Relaxed structures from a DFT study of the (10-14)[1-210] symmetric tilt grain boundary in hcp Re

They can include metastable forms and reference structures, such as a clean host or a free molecule. Learned potentials proposed many of the starting structures, and made any amorphous part.

One form of the boundary (Re56), relaxed in r2SCAN:
{"group": "Pmn2_1", "cell": {"a": 2.758, "b": 10.545, "c": 28.486}, "sites": [["Re", "2a", 0, 0.0085, 0.958], ["Re", "2a", 0, 0.0103, 0.2848], ["Re", "2a", 0, 0.0208, 0.539], ["Re", "2a", 0, 0.073, 0.2], ["Re", "2a", 0, 0.147, 0.7113], ["Re", "2a", 0, 0.1906, 0.8131], ["Re", "2a", 0, 0.1947, 0.0774], ["Re", "2a", 0, 0.1993, 0.4246], ["Re", "2a", 0, 0.2481, 0.3319], ["Re", "2a", 0, 0.3677, 0.9346], ["Re", "2a", 0, 0.3708, 0.5678], ["Re", "2a", 0, 0.3758, 0.6693], ["Re", "2a", 0, 0.4175, 0.0271], ["Re", "2a", 0, 0.4268, 0.4723], ["Re", "2a", 0, 0.4281, 0.2109], ["Re", "2a", 0, 0.4471, 0.1164], ["Re", "2a", 0, 0.5445, 0.7939], ["Re", "2a", 0, 0.5926, 0.8888], ["Re", "2a", 0, 0.6115, 0.3515], ["Re", "2a", 0, 0.6574, 0.2535], ["Re", "2a", 0, 0.7408, 0.6553], ["Re", "2a", 0, 0.7688, 0.7517], ["Re", "2a", 0, 0.777, 0.0088], ["Re", "2a", 0, 0.7914, 0.495], ["Re", "2a", 0, 0.7987, 0.1182], ["Re", "2a", 0, 0.8366, 0.3982], ["Re", "2a", 0, 0.956, 0.8658], ["Re", "2a", 0, 0.9881, 0.6263]]}

One form of the boundary (Re46), relaxed in r2SCAN:
{"group": "Pmmn", "origin": 2, "cell": {"a": 2.758, "b": 23.427, "c": 10.545}, "sites": [["Re", "2a", 0.25, 0.25, 0.0073], ["Re", "2b", 0.25, 0.75, 0.4359], ["Re", "2b", 0.25, 0.75, 0.7795], ["Re", "4e", 0.25, 0.0128, 0.2195], ["Re", "4e", 0.25, 0.0336, 0.5784], ["Re", "4e", 0.25, 0.0876, 0.8049], ["Re", "4e", 0.25, 0.1308, 0.1719], ["Re", "4e", 0.25, 0.1877, 0.3948], ["Re", "4e", 0.25, 0.1971, 0.7622], ["Re", "4e", 0.25, 0.5489, 0.9831], ["Re", "4e", 0.25, 0.5826, 0.6277], ["Re", "4e", 0.25, 0.6357, 0.4035], ["Re", "4e", 0.25, 0.6573, 0.0382]]}

One form of the boundary (Re50), relaxed in r2SCAN:
{"group": "Pmc2_1", "cell": {"a": 2.758, "b": 10.545, "c": 25.477}, "sites": [["Re", "2a", 0, 0.0779, 0.0915], ["Re", "2a", 0, 0.0965, 0.4699], ["Re", "2a", 0, 0.1191, 0.7787], ["Re", "2a", 0, 0.1204, 0.1981], ["Re", "2a", 0, 0.1491, 0.3726], ["Re", "2a", 0, 0.2559, 0.9322], ["Re", "2a", 0, 0.2831, 0.626], ["Re", "2a", 0, 0.304, 0.0404], ["Re", "2a", 0, 0.3307, 0.5211], ["Re", "2a", 0, 0.4698, 0.7793], ["Re", "2a", 0, 0.4864, 0.8858], ["Re", "2a", 0, 0.4931, 0.1754], ["Re", "2b", 0.5, 0.0679, 0.8769], ["Re", "2b", 0.5, 0.0822, 0.6691], ["Re", "2b", 0.5, 0.0953, 0.2856], ["Re", "2b", 0.5, 0.1042, 0], ["Re", "2b", 0.5, 0.1298, 0.5622], ["Re", "2b", 0.5, 0.2818, 0.1327], ["Re", "2b", 0.5, 0.2969, 0.8344], ["Re", "2b", 0.5, 0.2994, 0.7217], ["Re", "2b", 0.5, 0.3127, 0.4316], ["Re", "2b", 0.5, 0.3265, 0.2323], ["Re", "2b", 0.5, 0.3405, 0.3297], ["Re", "2b", 0.5, 0.4613, 0.9772], ["Re", "2b", 0.5, 0.4911, 0.583]]}

The cleaved cell (Re56), relaxed in r2SCAN:
56
Lattice="2.7583 0 0 0 10.5454 0 0 0 41.4865" pbc="T T F"
Re 2.094 2.906 6.931
Re 2.094 6.823 7.602
Re 0.715 0.768 7.815
Re 0.715 4.586 8.333
Re 2.094 9.147 8.666
Re 2.094 2.405 9.385
Re 0.715 6.926 9.786
Re 0.715 0.204 10.381
Re 2.094 4.774 10.763
Re 2.094 8.624 11.403
Re 0.715 2.625 11.82
Re 0.715 6.446 12.451
Re 2.094 0.454 12.764
Re 2.094 4.276 13.432
Re 0.715 8.823 13.766
Re 0.715 2.106 14.456
Re 2.094 6.679 14.807
Re 2.094 10.476 15.434
Re 0.715 4.5 15.835
Re 0.715 8.357 16.496
Re 2.094 2.356 16.87
Re 2.094 6.146 17.409
Re 0.715 0.224 17.742
Re 0.715 3.907 18.551
Re 2.094 8.495 18.846
Re 2.094 2.115 19.986
Re 2.094 5.819 19.961
Re 0.715 10.417 20.233
Re 0.715 7.805 21.056
Re 0.715 3.952 21.446
Re 2.094 9.767 22.334
Re 2.094 6.018 22.626
Re 0.715 1.53 22.656
Re 0.715 8.085 23.803
Re 2.094 3.592 23.863
Re 2.094 10.41 24.755
Re 0.715 5.724 25.009
Re 0.715 1.99 25.547
Re 2.094 7.914 26.073
Re 2.094 4.074 26.629
Re 0.715 10.055 27.085
Re 0.715 6.221 27.718
Re 2.094 1.698 28.011
Re 2.094 8.411 28.724
Re 0.715 3.864 29.006
Re 0.715 0.049 29.678
Re 2.094 6.025 30.095
Re 2.094 2.194 30.702
Re 0.715 8.165 31.104
Re 0.715 4.336 31.69
Re 2.094 10.365 32.096
Re 2.094 6.553 32.821
Re 0.715 1.995 33.141
Re 0.715 8.729 33.661
Re 2.094 4.22 33.877
Re 2.094 0.32 34.555

The cleaved cell (Re56), relaxed in r2SCAN:
56
Lattice="2.7583 0 0 0 10.5454 0 0 0 41.4865" pbc="T T F"
Re 0.691 2.664 7.048
Re 2.07 7.124 7.449
Re 2.07 0.517 8.032
Re 0.691 4.957 8.167
Re 0.691 8.869 8.828
Re 2.07 2.813 9.266
Re 2.07 6.663 9.883
Re 0.691 0.664 10.251
Re 0.691 4.529 10.906
Re 2.07 9.034 11.234
Re 2.07 2.347 11.968
Re 0.691 6.886 12.281
Re 0.691 0.17 12.95
Re 2.07 4.71 13.26
Re 2.07 8.544 13.931
Re 0.691 2.554 14.304
Re 0.691 6.378 14.965
Re 2.07 0.4 15.3
Re 2.07 4.225 15.993
Re 0.691 8.772 16.3
Re 0.691 2.055 17.013
Re 2.07 6.61 17.306
Re 2.07 10.414 17.958
Re 0.691 4.443 18.352
Re 0.691 8.299 19.037
Re 2.07 2.306 19.406
Re 2.07 6.092 19.951
Re 0.691 0.173 20.276
Re 0.691 3.862 21.087
Re 2.07 8.439 21.375
Re 2.07 2.08 22.534
Re 2.07 5.78 22.486
Re 0.691 10.369 22.759
Re 0.691 7.763 23.59
Re 0.691 3.914 23.992
Re 2.07 9.723 24.862
Re 0.691 1.495 25.165
Re 2.07 5.968 25.196
Re 0.691 8.055 26.334
Re 2.07 3.561 26.385
Re 2.07 10.374 27.298
Re 0.691 5.686 27.56
Re 0.691 1.951 28.126
Re 2.07 7.894 28.603
Re 2.07 4.049 29.181
Re 0.691 10.062 29.565
Re 0.691 6.187 30.27
Re 2.07 1.712 30.519
Re 2.07 8.38 31.249
Re 0.691 3.836 31.587
Re 0.691 10.536 32.238
Re 2.07 6.034 32.687
Re 2.07 2.142 33.291
Re 0.691 8.239 33.473
Re 0.691 4.287 34.043
Re 2.07 10.403 34.439
